Relaxed structures from a DFT study of an O vacancy near the interface of SiO2 on Si3N4

They can include metastable forms and reference structures, such as a clean host or a free molecule. Learned potentials proposed many of the starting structures, and made any amorphous part.

A periodic cell (H11N81O74Si97, charge -1, net moment 1 μB), relaxed in HSE06:
263
Lattice="11.3 0 0 0 11.3 0 0.0291 0.0511 25.4063" pbc="T T T"
O 6.31 10.156 0.126
Si 6.868 8.633 0.233
O 9.035 5.899 0.344
N 1.801 6.49 0.345
Si 3.222 9.741 0.293
O 10.491 10.6 0.328
N 10.723 7.884 0.432
Si 9.645 2.274 0.703
O 5.007 5.93 0.782
N 4.199 8.381 0.804
N 1.683 9.285 0.868
O 11.09 2.977 0.953
Si 1.157 2.048 1.064
Si 6.143 4.811 1.077
N 3.79 11.158 1.068
N 8.309 3.117 1.294
Si 3.492 3.851 1.319
Si 5.52 10.927 1.271
Si 10.021 6.626 1.405
N 6.284 1.053 1.609
O 2.568 2.56 1.664
N 5.103 3.528 1.711
N 9.276 0.895 1.833
N 6.634 7.977 1.82
Si 10.63 11.148 1.886
N 11.22 5.529 2.003
Si 1.538 6.156 1.97
Si 7.786 1.618 2.078
N 0.684 0.905 2.214
N 2.728 4.981 2.327
N 7.124 5.301 2.422
Si 5.042 8.435 2.37
Si 1.318 9.215 2.57
Si 5.531 2.173 2.713
Si 8.048 3.913 2.808
N 10.996 9.79 2.849
N 5.214 10.076 2.784
Si 7.407 6.941 2.95
N 9.161 7.121 2.887
H 10.286 9.074 2.945
Si 3.765 11.042 2.869
N 1.492 7.566 3.071
N 7.084 2.565 3.409
Si 10.995 4.639 3.459
H 3.634 6.918 3.484
N 2.394 10.21 3.497
N 4.318 1.286 3.609
N 0.891 3.444 3.733
N 9.505 3.869 3.736
N 4.423 7.511 3.689
Si 0.722 1.712 3.835
Si 2.396 4.258 3.842
H 9.748 1.899 4.137
N 10.486 1.299 4.467
Si 9.671 6.737 4.53
N 11.179 6.02 4.635
N 6.843 7.399 4.569
N 2.436 5.688 4.715
Si 1.365 6.94 4.723
N 1.985 1.162 4.887
N 3.453 3.546 4.977
Si 3.548 1.881 5.092
N 8.454 5.575 5.108
Si 1.916 10.739 5.099
H 7.449 2.461 5.225
Si 5.264 7.231 5.162
Si 9.051 4.041 5.461
N 0.355 10.439 5.677
Si 10.317 0.339 5.817
N 9.281 7.804 5.831
Si 3.332 5.011 5.949
Si 7.805 6.874 5.916
N 8.11 2.716 5.964
N 4.892 5.686 6.009
N 1.885 7.718 6.2
N 3.112 10.159 6.207
H 5.609 10.705 6.297
N 8.96 10.699 6.297
H 10.863 5.027 6.383
N 4.231 1.545 6.642
N 5.096 8.301 6.551
N 10.194 4.317 6.652
Si 3.384 8.547 6.793
Si 9.328 9.1 6.899
Si 4.356 11.136 6.911
N 2.301 5.187 7.346
N 10.766 0.856 7.359
Si 5.825 5.288 7.423
N 7.024 6.582 7.387
Si 0.388 10.651 7.391
Si 7.52 2.492 7.564
N 6.114 3.564 7.618
Si 1.855 6.808 7.732
N 7.736 9.178 7.758
Si 8.049 10.915 7.792
N 6.849 0.869 7.894
Si 6.357 8.164 7.86
N 10.789 9.289 7.94
Si 4.723 2.566 8.045
N 1.666 0.205 8.14
N 0.629 3.15 8.234
Si 10.295 3.778 8.237
N 3.196 7.7 8.308
Si 0.571 1.488 8.481
N 8.97 2.708 8.526
Si 1.988 4.066 8.598
N 4.291 10.816 8.62
N 3.314 3.111 8.83
N 4.939 5.562 8.838
N 0.602 6.967 8.915
Si 5.701 0.375 9.196
N 8.916 11.195 9.247
Si 0.275 8.622 9.298
Si 4.323 7.03 9.433
Si 2.662 10.957 9.406
N 5.639 8.166 9.466
N 5.16 1.881 9.636
N 10.242 4.873 9.555
H 5.28 4.981 9.593
Si 9.468 1.491 9.668
N 1.727 9.542 9.852
N 11.151 1.344 10.052
H 9.426 4.778 10.14
N 1.725 4.853 10.114
Si 0.261 5.756 10.166
Si 3.619 2.269 10.35
N 6.48 10.68 10.305
N 2.587 0.927 10.586
Si 8.058 11.227 10.723
Si 5.866 9.173 10.846
N 10.909 8.715 10.875
N 8.445 1.616 11.027
N 3.866 6.506 11.015
H 8.802 7.077 10.98
Si 2.931 5.022 11.306
Si 0.756 1.099 11.542
Si 1.164 9.292 11.454
N 3.666 3.47 11.634
Si 9.968 7.565 11.729
N 11.16 6.272 11.794
O 7.033 8.771 11.933
N 4.458 9.188 11.905
Si 3.738 7.656 12.293
N 0.937 10.744 12.267
N 8.661 10.809 12.296
N 2.022 8.043 12.378
Si 9.031 1.235 12.585
N 10.67 1.695 12.736
O 2.204 5.417 12.724
Si 1.143 6.637 12.885
O 5.484 4.704 12.977
Si 7.397 9.965 13.018
N 6.035 11.071 13.055
Si 4.397 3.486 13.227
N 9.565 8.149 13.294
Si 4.559 10.249 13.319
H 10.122 8.968 13.516
O 3.22 11.12 13.569
O 7.928 1.692 13.724
O 5.289 2.225 13.654
N 4.605 7.054 13.742
Si 1.639 10.772 13.802
Si 5.933 5.941 13.912
O 7.388 6.721 13.87
Si 6.421 1.153 13.992
Si 0.194 1.984 14.192
O 3.307 3.618 14.466
O 0.803 6.873 14.468
Si 8.354 7.913 14.484
O 0.829 0.539 14.67
O 1.447 9.423 14.66
N 7.522 9.419 14.653
N 4.804 9.534 14.898
Si 4.457 7.914 15.23
O 10.323 2.316 15.289
Si 1.973 3.112 15.288
O 6.124 5.16 15.332
Si 1.474 8.017 15.421
O 6.329 0.508 15.497
Si 6.239 10.167 15.628
O 2.989 7.626 15.812
O 9.05 7.703 15.93
O 2.372 1.819 16.269
O 1.308 4.249 16.332
O 5.548 7.39 16.34
Si 6.245 5.967 16.719
Si 10.22 1.99 16.849
O 10.378 5.721 16.85
O 0.767 8.203 16.859
O 8.719 1.509 17.143
Si 9.213 6.764 17.228
O 6.124 9.928 17.244
O 0.036 0.935 17.326
Si 1.643 0.852 17.382
Si 0.108 4.603 17.393
O 7.725 6.112 17.363
O 1.927 10.531 17.483
O 10.492 3.319 17.709
O 5.396 5.104 17.747
Si 1.182 9.205 18.075
O 4.645 2.763 18.391
Si 7.937 1.764 18.52
O 7.234 3.224 18.556
O 9.599 7.495 18.643
Si 5.806 10.743 18.609
O 6.804 0.676 18.703
Si 5.763 3.884 18.723
O 11.068 9.652 18.733
O 4.353 0.129 18.763
O 2.228 1.512 18.752
O 0.618 5.093 18.843
Si 3.791 1.605 19.132
O 2.074 8.363 19.169
Si 9.94 8.818 19.534
O 9.005 1.485 19.695
O 8.535 9.571 19.767
O 6.01 9.823 19.936
O 5.735 4.604 20.167
O 3.836 6.556 20.208
Si 0.734 4.95 20.445
Si 2.492 7.45 20.457
O 3.897 2.074 20.678
O 1.833 3.792 20.699
Si 7.348 9.835 20.849
O 1.306 6.413 20.898
O 10.561 8.723 21.048
Si 4.836 5.596 21.07
Si 8.949 0.977 21.223
O 10.647 4.525 21.238
Si 3.119 3.226 21.494
O 7.649 11.313 21.495
O 10.22 0.046 21.585
O 2.853 8.438 21.703
O 3.982 4.526 21.943
O 8.963 2.392 22.017
O 5.792 6.509 21.977
O 7.251 8.701 22.001
Si 10.817 9.943 22.117
O 1.098 10.243 22.339
Si 10.037 3.548 22.422
O 2.647 2.469 22.815
Si 6.801 7.395 22.867
Si 2.172 9.198 22.946
O 11.281 2.697 22.982
O 8.09 6.494 23.273
O 10.127 9.472 23.497
O 9.321 4.335 23.649
Si 1.395 2.955 23.677
O 1.444 4.631 23.754
O 1.264 8.148 23.789
O 3.674 6.554 24.006
O 3.206 9.825 24.043
Si 8.343 5.368 24.422
N 6.108 7.791 24.384
Si 2.536 5.516 24.581
H 9.558 1.845 24.735
O 1.483 1.904 24.907
O 6.935 4.776 25.014
Si 4.705 7.174 25.132
Si 9.959 9.28 25.087
O 3.356 4.251 25.177
O 8.442 8.886 25.345
Si 1.077 8.006 25.383

A periodic cell (H11N81O74Si97, charge -2), relaxed in HSE06:
263
Lattice="11.3 0 0 0 11.3 0 0.0291 0.0511 25.4063" pbc="T T T"
O 6.32 10.151 0.128
Si 6.876 8.627 0.236
O 9.047 5.893 0.343
N 1.81 6.488 0.349
Si 3.23 9.735 0.296
O 10.494 10.595 0.336
N 10.731 7.878 0.432
Si 9.652 2.269 0.712
O 5.017 5.926 0.783
N 4.209 8.376 0.806
N 1.691 9.281 0.871
O 11.097 2.974 0.954
Si 1.162 2.043 1.069
Si 6.153 4.807 1.083
N 3.799 11.153 1.067
N 8.318 3.113 1.299
Si 3.5 3.845 1.319
Si 5.529 10.923 1.273
Si 10.03 6.62 1.41
N 6.294 1.049 1.608
O 2.578 2.552 1.657
N 5.111 3.523 1.709
N 9.284 0.89 1.842
N 6.644 7.971 1.821
Si 10.638 11.142 1.896
N 11.229 5.523 2.004
Si 1.548 6.152 1.975
Si 7.794 1.615 2.085
N 0.688 0.902 2.219
N 2.735 4.974 2.325
N 7.134 5.296 2.425
Si 5.052 8.429 2.375
Si 1.329 9.211 2.577
Si 5.539 2.168 2.713
Si 8.058 3.909 2.817
N 5.224 10.072 2.783
N 9.172 7.115 2.891
N 11.006 9.782 2.853
Si 3.773 11.038 2.872
Si 7.417 6.937 2.957
H 10.296 9.067 2.957
N 1.503 7.561 3.073
N 7.09 2.562 3.41
Si 11.006 4.634 3.464
H 3.646 6.914 3.493
N 2.402 10.208 3.498
N 4.327 1.281 3.602
N 0.903 3.438 3.729
N 9.516 3.864 3.738
N 4.437 7.506 3.691
Si 0.73 1.707 3.849
Si 2.407 4.252 3.843
H 9.757 1.884 4.171
N 10.503 1.291 4.492
Si 9.684 6.729 4.539
N 11.192 6.013 4.634
N 6.857 7.393 4.571
N 2.45 5.682 4.712
Si 1.379 6.934 4.731
N 2.002 1.158 4.882
N 3.469 3.541 4.968
Si 3.563 1.877 5.093
N 8.468 5.567 5.116
Si 1.929 10.736 5.111
H 7.471 2.444 5.235
Si 5.276 7.228 5.171
Si 9.068 4.032 5.473
N 0.378 10.444 5.702
N 9.297 7.799 5.834
Si 10.343 0.34 5.859
Si 7.819 6.872 5.923
N 8.139 2.698 5.965
Si 3.342 5.004 5.952
N 4.901 5.684 6.006
N 1.898 7.708 6.202
N 3.126 10.15 6.202
H 5.626 10.716 6.19
N 8.987 10.688 6.312
H 10.884 5.008 6.409
N 4.255 1.537 6.626
N 5.109 8.301 6.55
N 10.214 4.295 6.66
Si 3.396 8.544 6.804
Si 9.356 9.09 6.915
Si 4.398 11.122 6.874
N 2.307 5.163 7.343
N 10.786 0.842 7.405
Si 5.841 5.276 7.418
N 7.032 6.577 7.386
Si 0.416 10.649 7.425
Si 7.537 2.472 7.567
N 6.134 3.558 7.582
Si 1.866 6.787 7.735
N 7.756 9.164 7.764
Si 8.076 10.904 7.809
N 6.871 0.844 7.866
Si 6.369 8.16 7.869
N 10.816 9.273 7.945
Si 4.743 2.562 8.034
N 1.679 0.196 8.198
N 0.642 3.119 8.248
Si 10.31 3.745 8.25
N 3.21 7.677 8.303
N 8.973 2.691 8.542
Si 0.571 1.464 8.577
Si 2.002 4.034 8.605
N 4.341 10.774 8.562
N 3.338 3.091 8.832
N 4.953 5.542 8.831
N 0.612 6.949 8.908
Si 5.712 0.361 9.172
Si 0.305 8.606 9.308
N 8.919 11.184 9.276
Si 4.331 7.005 9.435
Si 2.721 10.932 9.432
N 10.244 4.862 9.547
N 5.642 8.143 9.466
N 5.234 1.894 9.595
H 5.266 4.94 9.582
Si 9.452 1.491 9.724
N 1.749 9.515 9.872
N 11.126 1.38 10.134
N 1.729 4.839 10.106
H 9.433 4.763 10.138
Si 0.265 5.74 10.161
N 6.459 10.656 10.298
Si 3.686 2.223 10.352
N 2.812 0.83 10.598
Si 8.025 11.209 10.732
Si 5.838 9.157 10.846
N 10.903 8.699 10.862
N 8.362 1.601 11.037
N 3.86 6.482 11.008
H 8.794 7.064 10.969
Si 2.928 4.992 11.302
Si 1.139 9.316 11.472
N 3.69 3.463 11.619
Si 9.962 7.555 11.716
Si 0.618 1.239 11.771
N 11.151 6.258 11.785
O 6.992 8.742 11.939
N 4.428 9.156 11.896
Si 3.714 7.628 12.285
N 0.839 10.733 12.302
N 8.581 10.799 12.317
N 2.007 8.034 12.389
Si 8.884 1.227 12.627
O 2.196 5.408 12.712
N 10.47 1.685 12.822
Si 1.13 6.626 12.88
O 5.51 4.654 12.991
Si 7.329 9.941 13.026
N 5.966 11.036 13.069
Si 4.367 3.478 13.231
N 9.548 8.149 13.277
Si 4.49 10.214 13.313
H 10.084 8.989 13.475
O 3.165 11.079 13.584
O 5.175 2.172 13.682
N 4.597 7.011 13.732
O 7.793 1.69 13.762
Si 1.572 10.782 13.815
Si 5.934 5.91 13.908
O 7.388 6.696 13.866
Si 6.309 1.113 14.021
Si 0.26 2.018 14.098
O 3.311 3.678 14.485
O 0.765 6.856 14.461
Si 8.344 7.9 14.469
O 0.798 0.553 14.715
O 1.394 9.421 14.683
N 7.477 9.386 14.656
N 4.753 9.487 14.893
Si 4.421 7.866 15.216
O 10.428 2.419 15.292
Si 1.969 3.136 15.287
O 6.135 5.144 15.339
Si 1.439 8.005 15.409
O 6.241 0.459 15.523
Si 6.182 10.116 15.626
O 2.95 7.581 15.789
O 9.047 7.694 15.917
O 2.394 1.842 16.282
O 5.506 7.361 16.344
O 1.334 4.274 16.373
Si 6.237 5.958 16.719
Si 10.263 2.026 16.815
O 10.366 5.713 16.86
O 0.762 8.184 16.871
O 8.752 1.543 17.104
Si 9.207 6.763 17.22
O 6.089 9.872 17.248
O 0.04 0.942 17.335
Si 1.646 0.856 17.357
Si 0.116 4.609 17.404
O 7.713 6.127 17.371
O 1.932 10.528 17.474
O 10.518 3.321 17.75
O 5.404 5.087 17.757
Si 1.189 9.204 18.063
O 4.654 2.75 18.4
Si 7.962 1.747 18.479
O 6.842 0.637 18.64
O 7.241 3.2 18.563
O 9.595 7.5 18.636
Si 5.815 10.726 18.593
Si 5.775 3.867 18.725
O 11.081 9.651 18.74
O 4.372 0.124 18.778
O 2.231 1.489 18.751
O 0.608 5.133 18.857
Si 3.789 1.594 19.129
O 2.083 8.366 19.171
Si 9.949 8.815 19.528
O 9.011 1.459 19.674
O 8.548 9.573 19.774
O 6.021 9.822 19.936
O 5.746 4.593 20.171
O 3.849 6.558 20.208
Si 0.736 4.965 20.448
Si 2.504 7.454 20.454
O 3.888 2.068 20.678
O 1.827 3.796 20.699
Si 7.356 9.835 20.847
O 1.324 6.418 20.918
O 10.564 8.717 21.049
Si 4.845 5.589 21.065
Si 8.958 0.971 21.204
O 10.653 4.538 21.25
Si 3.115 3.225 21.487
O 7.655 11.314 21.494
O 10.225 11.342 21.586
O 2.868 8.44 21.705
O 3.982 4.524 21.937
O 8.974 2.392 21.994
O 5.801 6.5 21.979
O 7.256 8.699 22.002
Si 10.822 9.937 22.114
O 1.103 10.238 22.341
Si 10.04 3.547 22.417
O 2.646 2.473 22.815
Si 6.808 7.391 22.866
Si 2.18 9.194 22.947
O 11.281 2.697 22.985
O 8.097 6.492 23.276
O 10.138 9.47 23.5
O 9.316 4.324 23.647
Si 1.395 2.954 23.68
O 1.445 4.63 23.764
O 1.274 8.143 23.792
O 3.681 6.55 24.008
O 3.212 9.822 24.046
Si 8.35 5.364 24.424
N 6.115 7.787 24.384
Si 2.543 5.513 24.586
H 9.565 1.838 24.744
O 1.484 1.9 24.908
O 6.943 4.773 25.017
Si 4.713 7.169 25.134
Si 9.967 9.275 25.09
O 3.366 4.248 25.176
O 8.449 8.88 25.342
Si 1.085 8.002 25.387
